Relaxed structures: PtSc on amorphous Al2O3

The learned potential PET-MAD made the oxide and the electrode by melting and quenching. DFT then relaxed the atoms toward forces of 0.1 eV/Å.

A periodic stack of oxide and electrode (Al58O87Pt31Sc30), relaxed in r2SCAN:
206
Lattice="10.5 0 0 0 10.5 0 0 0 26.9977" pbc="T T T"
O 8.592 2.136 0.026
O 0.655 6.218 0.238
Al 1.435 2.528 0.324
O 8.895 5.309 0.306
O 6.308 6.287 0.431
O 8.665 7.896 0.424
O 4.314 9.718 0.425
O 3.236 2.104 0.501
Al 8.402 9.77 0.54
Al 4.544 0.896 0.639
O 1.724 8.884 1.007
O 10.491 3.404 1.086
Al 4.953 5.327 1.055
O 0.944 0.964 1.188
O 3.338 5.97 1.328
Al 7.285 7.39 1.419
Al 10.277 5.116 1.537
O 7.041 9.09 1.741
O 9.016 0.356 1.826
Al 9.116 2.174 1.772
O 5.575 0.956 2.1
O 7.646 2.987 2.466
O 5.616 4.593 2.475
Al 0.172 0.391 2.683
Al 1.728 8.907 2.741
O 0.951 5.666 2.753
Al 2.629 5.971 2.952
O 7.156 6.629 3.032
Al 6.344 10.051 2.986
Al 7.44 4.725 3.068
O 9.195 5.048 3.096
O 10.485 9.122 3.22
Al 6.287 2.131 3.254
O 1.957 0.057 3.407
O 10.167 1.936 3.391
O 2.533 7.625 3.66
O 3.186 4.738 3.943
O 5.646 8.861 4.139
O 6.989 0.744 4.17
O 4.913 2.687 4.23
Al 4.884 4.49 4.155
Al 10.486 5.514 4.234
Al 6.385 7.23 4.52
O 6.838 4.282 4.681
Al 10.182 8.76 4.933
Al 10.352 2.5 5.044
O 5.074 6.121 4.976
Al 2.094 0.259 5.144
O 0.194 7.044 5.109
O 0.538 4.16 5.248
O 3.847 0.477 5.487
Al 2.095 7.653 5.457
O 8.75 9.552 5.542
O 8.707 2.32 5.698
O 1.296 9.234 5.656
Al 4.878 9.524 5.657
Al 7.749 0.703 5.869
O 1.036 1.459 5.855
Al 4.513 2.14 5.869
Al 7.404 3.472 6.132
O 7.207 7.329 6.055
O 3.787 8.227 6.1
O 2.479 6.147 6.42
O 6.228 2.131 6.5
O 3.562 3.479 6.549
Al 1.914 4.347 6.545
Al 4.256 6.549 6.489
O 6.307 9.955 6.589
Al 7.79 8.894 7.003
O 7.844 4.692 7.292
Al 7.077 6.274 7.678
O 5.263 6.232 7.857
Sc 0.935 1.191 8.043
O 7.801 7.748 8.342
Sc 6.145 0.939 8.387
Pt 8.776 0.38 8.48
Sc 3.513 3.123 8.764
Pt 0.979 3.906 8.75
Sc 1.359 6.763 8.797
Pt 3.504 0.484 9.003
Sc 8.797 3.893 9.062
Pt 0.349 9.309 9.509
Pt 6.168 3.284 9.818
Sc 4.786 6.394 9.954
Pt 3.022 8.518 10.124
Sc 8.177 8.599 10.136
Pt 10.102 6.016 10.448
Pt 10.291 1.928 10.468
Pt 7.391 5.743 10.453
Pt 5.661 9.825 10.568
Sc 7.807 1.316 11.039
Sc 1.773 0.476 11.121
Pt 3.809 4.166 11.259
Sc 4.802 1.685 11.435
Sc 1.177 4.165 11.531
Sc 1.064 7.83 11.846
Pt 8.954 3.86 12.123
Pt 6.183 7.591 12.116
Pt 9.612 9.809 12.344
Sc 6.189 4.537 12.464
Pt 3.462 6.536 12.65
Sc 3.979 9.098 12.647
Sc 8.571 6.804 12.793
Pt 2.481 2.257 13.096
Pt 6.903 2.163 13.425
Pt 0.449 5.871 13.494
Sc 10.299 1.609 13.552
Sc 7.032 9.922 13.559
Pt 1.753 10.023 13.825
Pt 4.184 4.426 14.273
Sc 5.605 7.003 14.585
Sc 4.497 1.51 14.679
Sc 9.007 4.264 14.71
Sc 2.321 7.478 14.947
Sc 9.939 8.72 14.939
Pt 4.377 9.36 15.337
Sc 1.829 3.751 15.522
Pt 7.401 1.414 15.947
Sc 6.153 3.91 16.021
Pt 7.815 6.245 16.1
Pt 7.191 8.971 16.105
Pt 10.079 2.43 16.233
Pt 0.257 6.019 16.168
Sc 1.776 0.415 16.371
Pt 9.467 10.402 16.786
Pt 3.642 2.2 17.027
Pt 1.007 8.531 17.197
Sc 5.544 0.233 17.573
Sc 5.772 6.809 17.712
Sc 9.141 4.831 17.909
Sc 2.296 6.145 17.921
Pt 3.709 8.394 17.89
Pt 4.372 4.493 18.038
Sc 8.927 8.197 18.252
O 8.06 4.162 19.51
O 5.897 0.667 19.561
Al 6.297 4.687 19.695
O 1.625 5.521 19.689
O 9.281 6.634 19.694
O 6.22 6.651 19.789
Al 4.576 7.698 20.079
O 7.798 8.76 20.062
Al 3.215 4.715 20.218
Al 0.307 6.312 20.544
Al 6.594 9.872 20.6
O 5.672 3.493 20.834
Al 5.811 1.81 20.927
Al 7.805 7.136 20.941
O 3.791 6.355 21.038
Al 8.622 4.189 21.219
O 4.973 9.169 21.193
O 10.3 4.835 21.505
O 7.308 5.328 21.645
O 2.673 3.771 21.685
O 1.209 7.348 21.686
O 7.042 0.644 21.773
O 8.724 2.774 22.111
O 4.597 1.454 22.245
O 9.12 7.224 22.32
O 6.666 7.556 22.428
Al 2.777 6.705 22.458
Al 4.25 10.075 22.535
Al 1.112 4.267 22.555
Al 2.892 2.215 22.776
Al 6.037 5.948 22.787
O 2.606 0.309 22.887
Al 8.085 1.477 22.94
O 1.19 2.649 23.234
Al 0.149 7.163 23.221
O 3.214 8.311 23.397
O 1.5 5.784 23.47
O 4.372 6.028 23.487
Al 7.994 7.317 23.719
O 0.365 8.925 23.768
O 9.464 0.868 23.935
Al 1.978 9.545 23.911
O 5.141 10.283 24.099
Al 5.186 1.558 24.181
O 6.923 1.807 24.24
O 3.775 2.627 24.344
O 7.915 9.013 24.323
O 6.96 5.92 24.364
Al 0.06 2.219 24.494
Al 4.191 7.341 24.635
Al 9.496 9.728 24.598
O 9.553 6.933 24.766
O 9.85 3.7 24.96
Al 6.372 9.468 25.134
O 5.545 7.996 25.397
O 2.179 9.74 25.635
O 0.983 1.573 25.831
Al 6.401 5.274 25.89
O 7.171 3.75 26.003
O 3.038 7.153 25.98
Al 7.101 1.882 26.072
Al 3.784 3.142 26.087
O 5.279 1.798 26.195
O 9.856 9.83 26.316
Al 8.914 3.774 26.375
O 4.759 4.638 26.409
O 7.17 10.497 26.367
O 2.215 4.046 26.456
Al 9.644 6.752 26.49
Al 0.943 10.468 26.742
Al 2.287 5.762 26.816
Al 3.036 8.758 26.851

A periodic stack of oxide and electrode (Al58O87Pt31Sc30), relaxed in r2SCAN:
206
Lattice="10.5 0 0 0 10.5 0 0 0 26.9113" pbc="T T T"
O 10.045 1.061 0.028
Al 5.502 2.695 0.017
O 7.246 2.716 0.411
O 2.27 9.909 0.456
O 2.532 1.872 0.643
O 6.915 7.742 0.62
Al 8.396 1.421 0.84
Al 2.175 7.978 0.917
Al 0.398 10.087 0.946
O 4.078 7.951 1.079
Al 6.986 4.395 1.322
O 0.243 3.284 1.374
O 5.194 3.783 1.352
Al 1.406 4.802 1.545
O 0.601 8.484 1.784
Al 2.635 0.731 2.026
O 2.085 6.534 2.015
O 10.343 5.502 2.23
O 0.929 0.569 2.44
O 8.727 0.867 2.407
O 6.632 5.823 2.424
Al 7.237 7.456 2.409
Al 9.67 3.911 2.599
O 7.936 3.845 2.686
Al 4.156 3.552 2.769
O 2.601 4.328 2.806
Al 0.091 7.146 2.848
Al 4.358 8.278 2.813
O 3.611 9.884 3.018
O 3.727 1.855 3.073
O 6.088 8.611 3.17
O 8.819 7.534 3.256
Al 10.066 1.083 3.503
Al 2.513 5.852 3.763
O 10.038 2.863 3.968
O 3.965 6.915 3.963
O 5.096 4.256 4.131
Al 6.984 4.824 4.052
Al 4.156 0.616 4.222
O 1.074 6.748 4.352
O 5.888 0.627 4.744
O 8.889 5.307 4.829
Al 6.344 9.409 4.787
O 9.998 0.176 4.937
O 6.725 6.466 4.949
Al 8.458 7.086 5.068
O 7.343 3.34 5.21
Al 9.1 3.619 5.301
O 2.516 4.577 5.385
Al 5.086 6.899 5.41
O 7.809 8.874 5.454
O 4.945 8.665 5.646
O 3.228 0.379 5.667
Al 4.229 4.222 5.731
Al 6.439 2.001 5.871
Al 9.362 9.554 6.021
Al 0.927 6.982 6.11
O 9.863 7.801 6.079
O 4.776 2.614 6.255
O 10.101 3.014 6.602
Al 1.263 3.91 6.623
O 4.731 5.67 6.63
Al 3.523 9.334 6.637
O 2.296 7.977 6.674
O 7.494 1.418 7.141
Al 3.541 1.539 7.085
O 0.699 5.529 7.14
O 2.233 2.686 7.403
O 9.461 10.251 7.64
Al 9.297 1.627 7.755
Sc 5.205 5.97 8.726
Pt 3.843 10.408 8.75
Sc 6.602 0.345 8.762
Sc 2.49 7.84 8.804
Sc 10.277 5.343 9.1
Sc 9.581 8.776 9.164
Pt 5.669 8.397 9.313
Sc 1.986 2.02 9.468
Pt 7.775 6.607 9.763
Pt 9.719 2.772 9.876
Pt 5.053 2.09 10.014
Sc 7.371 3.906 10.014
Pt 2.604 4.657 10.195
Pt 1.512 9.637 10.398
Pt 0.868 6.875 10.87
Pt 7.687 9.443 10.866
Pt 3.694 7.249 10.992
Pt 5.162 4.782 11.157
Sc 10 0.565 11.265
Sc 4.214 9.909 11.468
Pt 8.962 5.039 11.83
Sc 6.927 1.289 11.922
Sc 0.796 3.912 11.874
Sc 6.123 7.171 12.088
Sc 3.9 2.702 12.282
Sc 9.191 7.694 12.328
Pt 1.967 1.01 12.454
Pt 9.052 2.53 12.962
Sc 3.106 5.695 13.012
Sc 1.503 8.76 13.081
Sc 6.811 4.202 13.302
Pt 6.249 9.775 13.425
Pt 9.059 10.126 13.476
Pt 4.022 8.166 13.707
Pt 0.564 6.241 13.8
Pt 5.55 1.931 14.219
Pt 1.874 3.398 14.174
Pt 8.15 6.326 14.429
Sc 3.725 0.114 14.718
Sc 0.507 1.018 14.656
Pt 5.285 5.89 14.713
Sc 9.762 4.063 15.095
Sc 7.796 1.195 15.4
Sc 9.782 8.449 15.51
Sc 3.97 3.728 15.639
Sc 6.342 8.243 15.557
Pt 6.727 3.763 15.962
Sc 2.848 6.958 16.045
Pt 1.625 9.67 16.223
Pt 0.189 6.073 16.542
Pt 1.575 2.501 16.882
Pt 4.215 9.077 16.916
Pt 8.192 9.682 17.101
Sc 8.037 5.886 17.155
Pt 5.44 6.304 17.504
Pt 8.553 3.009 17.753
Pt 3.071 4.751 17.76
Sc 10.474 0.71 17.963
Sc 5.599 3.747 18.443
Sc 0.271 4.213 18.422
Sc 6.23 8.485 18.792
Al 2.642 1.577 18.921
O 4.483 1.681 19.298
O 1.54 0.187 19.374
O 7.108 0.026 19.489
Al 5.533 0.448 20.006
O 7.938 8.131 19.966
Al 8.982 2.527 20.118
O 9.662 0.824 20.2
O 4.847 9.366 20.19
O 10.413 3.599 20.432
Al 8.469 9.838 20.439
O 5.109 3.983 20.55
O 2.535 2.293 20.636
Al 0.642 10.424 20.843
Al 4.263 2.519 21.075
O 5.658 7.004 21.082
Al 7.509 7.063 21.221
Al 1.372 3.394 21.34
O 10.009 9.162 21.348
Al 5.649 5.3 21.488
O 7.45 5.307 21.532
Al 4.465 8.286 21.485
O 5.572 1.323 21.585
O 2.254 4.814 21.702
O 8.12 2.63 21.936
O 2.822 8.083 21.884
O 7.889 10.247 22.132
O 1.466 0.013 22.456
Al 7.108 1.235 22.509
Al 8.257 4.249 22.688
O 7.994 7.704 22.737
O 3.971 2.944 22.871
O 0.89 2.715 22.959
Al 3.31 4.622 23.003
Al 1.692 8.745 22.992
Al 9.181 9.191 23.031
O 5.267 8.781 23.083
O 4.934 5.358 23.162
O 9.701 4.839 23.487
Al 0.872 1.113 23.738
O 0.144 8.216 23.733
Al 6.787 8.229 23.894
O 9.82 0.335 24.046
Al 0.648 4.062 24.072
O 6.383 1.215 24.193
Al 4.797 2.103 24.156
O 7.379 4.43 24.263
Al 4.129 9.409 24.281
O 2.209 4.935 24.36
O 2.56 8.848 24.508
O 3.854 0.644 24.553
O 8.006 9.219 24.679
Al 5.753 5.16 24.796
O 6.566 6.88 25.073
O 1.585 1.576 25.302
O 5.087 3.454 25.347
Al 8.903 4.761 25.285
Al 0.254 7.746 25.436
O 10.289 3.63 25.586
O 5.31 9.108 25.627
Al 9.159 10.339 25.621
O 9.435 6.538 25.652
Al 6.219 0.17 25.752
Al 2.693 5.64 25.927
O 4.438 6.086 25.933
Al 2.962 0.782 26.205
Al 7.862 6.883 26.328
O 1.7 7.096 26.299
O 10.203 9.127 26.394
O 7.705 0.24 26.625
O 4.961 1.054 26.715
Al 5.235 7.596 26.654
Al 0.904 2.611 26.768
O 7.71 5.164 26.765
O 2.043 4.377 26.894

A periodic stack of oxide and electrode (Al58O87Pt31Sc30), relaxed in r2SCAN:
206
Lattice="10.5 0 0 0 10.5 0 0 0 27.232" pbc="T T T"
O 8.505 8.343 0.087
O 0.257 10.445 0.178
O 6.12 0.077 0.394
O 8.333 1.759 0.442
O 5.897 7.465 0.402
Al 6.812 8.935 0.664
Al 6.737 5.985 0.82
Al 9.616 7.217 0.968
Al 9.832 1.082 1.053
Al 3.787 6.117 1.449
Al 2.383 1.491 1.465
Al 2.055 8.743 1.497
O 5.372 5.203 1.7
Al 7.22 0.941 1.83
O 8.204 6.423 1.823
O 0.643 7.619 1.829
O 0.655 1.881 2.02
O 3.25 2.763 2.14
O 3.449 7.776 2.227
O 2.481 5.324 2.305
O 7.117 9.566 2.296
O 2.369 10.362 2.287
O 6.334 2.323 2.397
O 8.951 0.801 2.599
Al 5.758 3.85 2.934
Al 1.212 6.193 3.206
Al 2.771 3.797 3.412
Al 8.318 6 3.543
Al 10.22 1.47 3.569
O 10.046 5.624 3.605
O 7.154 4.643 3.888
Al 2.345 0.324 4.041
Al 6.992 9.073 3.959
O 4.399 4.239 4.052
Al 3.661 7.953 4.057
O 1.756 7.511 4.293
O 8.057 7.606 4.306
O 5.518 8.104 4.257
O 1.606 4.678 4.443
O 0.601 0.218 4.559
O 2.739 1.945 4.59
O 9.918 2.79 4.657
O 3.384 9.621 4.757
O 7.205 0.001 4.92
Al 10.46 4.494 5.034
O 3.867 6.715 5.416
Al 4.248 5.015 5.622
Al 7.257 4.372 5.711
O 5.494 2.414 5.756
O 8.748 5.488 5.78
Al 5.547 7.342 5.896
Al 6.808 1.292 6.003
Al 3.772 2.263 5.995
Al 8.569 7.303 5.989
Al 1.242 7.602 5.969
O 10.033 8.289 6.076
O 5.9 5.477 6.2
Al 0.156 9.995 6.182
O 7.92 2.789 6.342
Al 9.677 2.47 6.458
O 3.227 3.912 6.553
Al 3.432 9.704 6.569
O 1.724 9.197 6.695
O 0.306 3.795 6.751
O 7.11 7.833 6.835
O 4.798 8.662 6.914
O 9.784 0.79 6.981
O 3.692 0.849 7.083
O 1.306 6.291 7.085
Al 1.779 4.548 7.547
O 6.722 0.344 7.565
Al 6.276 9.092 7.915
Sc 4.924 1.056 8.831
Sc 8.508 0.57 8.863
Sc 1.137 7.06 9.096
Sc 5.254 6.361 9.29
Pt 5.248 3.692 9.454
Pt 2.898 5.143 9.717
Pt 5.135 9.029 10.059
Pt 9.91 9.186 10.059
Pt 2.948 2.265 10.291
Pt 2.361 9.141 10.259
Pt 9.495 2.421 10.363
Sc 7.611 4.383 10.55
Pt 9.419 6.527 10.455
Pt 6.769 1.623 10.81
Sc 0.705 4.336 10.961
Sc 0.917 0.723 11.104
Sc 7.432 9.118 11.307
Pt 6.126 6.651 11.633
Sc 3.403 7.206 11.788
Sc 4.375 0.6 11.939
Sc 4.167 4.003 11.927
Sc 0.049 7.63 12.593
Sc 8.507 2.183 12.882
Pt 9.413 4.886 12.868
Pt 6.707 4.346 12.992
Pt 2.307 9.475 13.036
Pt 2.165 2.157 13.202
Pt 1.846 5.247 13.221
Pt 5.172 8.846 13.473
Pt 8.767 9.56 13.571
Pt 5.197 2.294 13.925
Sc 7.556 6.879 13.928
Pt 4.673 6.103 14.054
Sc 0.557 0.308 14.366
Sc 6.652 0.222 14.729
Sc 0.132 3.742 14.92
Sc 2.34 7.388 14.891
Sc 3.401 3.909 15.127
Pt 10.106 6.423 15.085
Sc 3.577 0.352 15.156
Pt 9.058 1.572 15.519
Sc 7.08 3.686 15.497
Sc 5.256 7.941 16.114
Sc 9.048 8.826 16.137
Pt 1.852 2.121 16.349
Pt 7.398 6.36 16.588
Pt 5.075 2.244 16.881
Pt 4.78 5.269 16.896
Pt 0.578 10.337 17.014
Pt 1.308 4.813 17.197
Pt 0.886 7.547 17.213
Pt 3.044 9.123 17.214
Pt 8.912 3.81 17.475
Sc 7.671 1.237 17.626
Pt 7.11 9.124 17.847
Sc 9.506 6.226 18.212
Sc 4.895 0.05 18.291
Sc 3.109 6.635 18.291
Sc 0.135 2.04 18.469
Sc 3.126 3.293 18.463
Sc 6.521 4.4 18.637
Al 1.058 9.18 19.096
O 8.951 1.047 19.361
Al 8.397 9.754 19.902
O 1.488 2.207 20.169
O 6.679 2.921 20.242
O 10.108 9.056 20.183
O 9.667 6.161 20.284
O 4.746 0.817 20.383
O 6.929 5.656 20.375
O 3.138 6.512 20.408
O 3.816 3.726 20.486
O 2.288 9.521 20.511
Al 8.077 1.915 20.627
Al 8.523 4.895 20.813
O 5.165 8.5 20.775
Al 5.072 2.515 20.869
Al 6.525 7.276 21.015
Al 3.367 8.187 21.008
Al 1.992 0.689 21.085
O 9.244 3.202 21.096
O 7.451 0.333 21.192
Al 9.66 7.681 21.178
O 7.985 8.223 21.246
Al 5.8 10.169 21.275
Al 2.913 5.005 21.386
Al 0.44 2.805 21.613
O 1.179 4.633 21.815
O 0.44 0.832 21.956
O 2.831 1.088 22.64
O 5.23 2.477 22.633
O 8.688 5.381 22.579
O 0.216 7.309 22.606
O 3.01 7.869 22.708
O 6.06 6.936 22.757
Al 10.498 5.526 22.898
O 5.28 10.161 22.938
O 3.846 5.194 22.968
O 0.474 2.757 23.385
Al 4.353 6.886 23.395
Al 1.236 1.012 23.569
Al 4.355 1.164 23.581
Al 7.284 5.9 23.632
Al 4.857 3.842 23.741
Al 1.341 8.146 23.75
O 6.244 4.693 24.236
O 1.619 9.839 24.246
Al 5.611 9.404 24.527
O 3.769 2.724 24.609
O 0.109 5.157 24.632
O 4.582 7.902 24.886
Al 0.258 3.276 25.024
O 8.251 6.576 24.973
O 2.002 6.999 24.967
O 7.209 9.177 25.044
O 4.711 0.297 25.174
O 10.285 8.61 25.199
O 1.173 1.555 25.343
Al 8.593 8.284 25.509
O 9.123 3.443 25.686
Al 2.624 2.478 25.892
Al 9.046 5.26 25.916
Al 0.93 9.785 25.963
O 1.628 3.916 26.129
Al 1.385 5.701 26.094
Al 3.265 7.674 26.06
O 6.042 2.547 26.306
Al 5.115 1.157 26.678
Al 7.63 3.043 26.671
O 2.336 8.921 26.931
O 7.621 4.839 27.03
O 10.291 6.051 26.986
O 3.053 6.23 27.049
O 3.317 1.465 27.144

A periodic stack of oxide and electrode (Al58O87Pt31Sc30), relaxed in r2SCAN:
206
Lattice="10.5 0 0 0 10.5 0 0 0 27.4941" pbc="T T T"
O 7.806 2.853 0.232
O 8.848 5.368 0.281
Al 4.78 4.914 0.43
O 8.072 0.203 0.629
O 5.143 3.139 0.708
Al 7.591 6.623 0.719
O 5.806 6.227 0.839
O 3.061 5.138 0.95
O 3.625 8.161 1.144
O 4.344 0.487 1.173
Al 2.091 7.186 1.389
O 6.924 8.349 1.425
Al 2.763 9.848 1.369
Al 0.665 1.802 1.509
O 0.646 5.987 1.465
Al 6.715 2.972 1.629
O 1.583 3.202 1.924
Al 5.236 7.744 1.901
O 1.372 8.754 2.016
O 1.978 0.766 2.169
Al 8.364 0.629 2.441
O 8.413 6.58 2.353
O 6.695 1.379 2.463
O 9.834 1.647 2.611
Al 2.083 4.785 2.6
O 9.105 9.502 2.606
Al 5.198 0.481 2.715
O 6.814 4.284 2.694
Al 7.967 8.223 2.85
Al 10.033 5.99 2.876
O 5.162 9.265 3.021
O 2.578 6.526 3.092
Al 2.635 2.16 3.216
Al 0.17 9.001 3.277
O 3.352 3.817 3.5
O 5.578 6.857 3.536
O 0.537 4.853 3.83
O 4.154 1.313 3.855
O 10.056 7.449 3.923
Al 6.554 5.385 4.002
O 8.407 1.023 4.446
Al 10.225 1.352 4.395
O 1.393 2.099 4.507
O 7.475 8.349 4.546
Al 5.617 8.561 4.61
O 0.221 10.106 4.612
Al 2.922 6.942 4.784
Al 3.927 4.06 5.148
O 7.889 5.765 5.123
Al 8.808 7.229 5.24
O 5.656 4.379 5.252
O 5.791 10.262 5.37
O 4.104 8.118 5.48
Al 0.968 4.808 5.571
O 2.734 5.328 5.556
Al 4.531 1.098 5.659
O 1.689 7.817 5.688
Al 7.305 0.631 5.759
O 3.583 2.629 6.09
Al 1.921 1.868 6.25
O 3.033 0.254 6.284
O 10.323 5.926 6.318
Al 10.105 10.02 6.305
O 0.059 1.306 6.385
O 6.207 1.909 6.51
Al 6.777 3.682 6.53
O 9.456 8.256 6.523
Al 2.767 8.996 6.591
O 8.607 3.409 6.656
O 1.047 3.525 6.85
O 8.411 10.435 6.904
Al 0.551 7.439 7.092
O 0.979 9.449 7.324
Al 9.966 2.566 7.543
Sc 8.875 5.267 7.749
Sc 8.446 9.026 8.392
Pt 6.629 4.62 8.795
Pt 2.285 7.014 8.928
Sc 6.148 2.006 8.973
Sc 1.479 4.338 9.024
Sc 1.164 9.556 9.311
Pt 10.129 7.076 9.54
Pt 1.469 1.691 9.633
Pt 6.935 7.266 9.627
Pt 4.371 8.534 9.608
Pt 9.549 3.494 9.805
Pt 9.385 0.594 9.958
Sc 4.543 5.659 9.962
Pt 6.564 10.04 9.998
Pt 3.867 2.904 10.127
Sc 3.831 0.372 10.939
Sc 8.339 5.646 11.181
Pt 6.41 3.662 11.354
Sc 9.133 8.913 11.537
Pt 2.384 4.947 11.555
Sc 2.691 7.824 11.557
Sc 7.27 1.169 11.915
Pt 1.182 10.191 11.878
Sc 0.649 2.585 12.025
Pt 0.355 6.532 12.209
Sc 5.96 8.414 12.158
Pt 4.878 6.066 12.612
Sc 4.362 3.115 12.862
Pt 8.705 3.261 12.898
Pt 5.031 0.524 13.544
Pt 9.615 0.594 13.475
Pt 8.407 7.234 13.602
Sc 6.945 4.926 13.868
Sc 0.591 8.47 14.011
Pt 3.628 8.608 13.964
Sc 2.355 0.553 14.082
Pt 7.358 9.674 14.188
Pt 2.044 3.396 14.27
Sc 10.164 5.213 14.336
Sc 2.833 6.034 14.323
Sc 7.211 1.9 14.992
Sc 10.318 2.257 15.371
Pt 4.864 4.159 15.383
Sc 5.793 7.565 15.359
Pt 7.936 5.875 16.155
Sc 8.786 8.352 16.21
Sc 4.486 1.714 16.255
Pt 1.135 6.903 16.373
Pt 0.642 9.63 16.459
Pt 1.984 1.492 16.697
Sc 3.243 9.168 16.655
Pt 5.998 10.188 16.661
Pt 8.68 0.433 16.758
Sc 2.358 4.162 16.8
Pt 3.881 6.441 16.804
Sc 6.254 4.551 17.523
Pt 8.624 3.117 17.642
Sc 9.922 5.479 17.764
Sc 0.062 1.155 18.487
Sc 7.153 1.17 18.774
O 9.583 5.624 19.715
Al 8.839 3.954 19.949
O 10.328 0.33 20.441
O 2.598 0.219 20.66
O 7.548 1.517 20.943
O 7.329 4.119 20.918
Al 10.126 6.74 21.031
O 1.156 7.988 21.064
Al 1.151 9.771 21.053
O 9.949 3.009 21.167
Al 9.251 1.334 21.421
O 9.029 8.066 21.382
Al 3.301 1.507 21.537
O 4.754 2.663 21.497
O 1.095 5.594 21.507
O 2.31 3.007 21.95
Al 6.531 2.758 21.956
Al 0.743 3.941 22.014
O 6.448 6.9 21.995
Al 7.39 5.372 22.173
Al 2.078 6.895 22.25
O 9.157 5.578 22.305
Al 3.801 3.89 22.473
O 3.655 5.636 22.463
O 3.546 8.082 22.496
Al 7.787 8.078 22.555
Al 4.878 6.916 22.848
O 1.345 10.048 22.856
O 3.832 0.67 23.102
O 9.279 0.787 23.153
O 6.344 4.336 23.169
O 7.027 9.456 23.218
Al 3.044 9.593 23.251
O 6.49 1.688 23.535
O 0.406 4.259 23.695
Al 9.932 5.978 23.899
O 0.987 7.119 23.883
Al 0.278 0.341 24.015
Al 7.641 0.366 23.962
O 8.294 7.098 24.01
O 4.265 3.343 24.112
Al 4.836 1.659 24.198
O 5.457 6.553 24.495
Al 5.361 4.711 24.818
O 0.974 1.754 24.879
O 3.062 8.964 24.919
Al 0.189 3.402 25.186
Al 7.134 6.762 25.285
Al 1.385 8.203 25.355
O 0.542 9.806 25.417
O 9.585 5.411 25.526
O 7.957 0.209 25.698
O 9.105 2.812 25.689
O 4.618 0.991 25.82
O 6.868 4.99 25.829
Al 4.082 9.724 26.195
O 4.165 4.66 26.264
Al 1.379 0.822 26.396
Al 8.316 4.203 26.518
O 0.979 4.303 26.559
O 5.607 9.153 26.617
O 7.766 7.647 26.689
O 1.196 7.211 26.823
Al 8.675 1.418 26.906
O 2.646 2.279 27.026
Al 2.603 4.05 27.032
Al 0.038 5.804 27.104
Al 7.259 9.412 27.105
O 2.55 10.146 27.099
O 0.023 1.308 27.445
Al 4.271 1.746 27.438
